Relaxed structures: K2VFCl4

In K2VFCl4, one V atom in 4 was replaced by Co or Hf. All runs used one cell of 32 atoms, in which the atoms and the lattice relaxed.

Co substituting for V in K2VFCl4 (P4/mmm), 1 in 4, spin-polarized, relaxed in PBEsol:
{"group": "I4/mmm", "cell": {"a": 10.066, "c": 15.84}, "sites": [["Cl", "8i", 0, 0.2325, 0], ["Cl", "8j", 0, 0.233, 0.5], ["Cl", "16n", 0, 0.2335, 0.2578], ["Co", "2a", 0, 0, 0], ["F", "4e", 0, 0, 0.1416], ["F", "4e", 0, 0, 0.3782], ["K", "16m", 0.2425, 0.2425, 0.1237], ["V", "2b", 0, 0, 0.5], ["V", "4e", 0, 0, 0.2566]]}

Hf substituting for V in K2VFCl4 (P4/mmm), 1 in 4, spin-polarized, relaxed in r2SCAN:
{"group": "I4/mmm", "cell": {"a": 10.273, "c": 15.955}, "sites": [["Cl", "8i", 0, 0.2354, 0], ["Cl", "8j", 0, 0.2386, 0.5], ["Cl", "16n", 0, 0.2346, 0.2529], ["F", "4e", 0, 0, 0.1227], ["F", "4e", 0, 0, 0.3747], ["Hf", "2b", 0, 0, 0.5], ["K", "16m", 0.2415, 0.2415, 0.1292], ["V", "2a", 0, 0, 0], ["V", "4e", 0, 0, 0.2451]]}

Hf substituting for V in K2VFCl4 (P4/mmm), 1 in 4, spin-polarized, relaxed in PBEsol:
{"group": "I4/mmm", "cell": {"a": 10.169, "c": 15.887}, "sites": [["Cl", "8i", 0, 0.2351, 0], ["Cl", "8j", 0, 0.2401, 0.5], ["Cl", "16n", 0, 0.2342, 0.2528], ["F", "4e", 0, 0, 0.1227], ["F", "4e", 0, 0, 0.3742], ["Hf", "2b", 0, 0, 0.5], ["K", "16m", 0.2409, 0.2409, 0.1293], ["V", "2a", 0, 0, 0], ["V", "4e", 0, 0, 0.245]]}
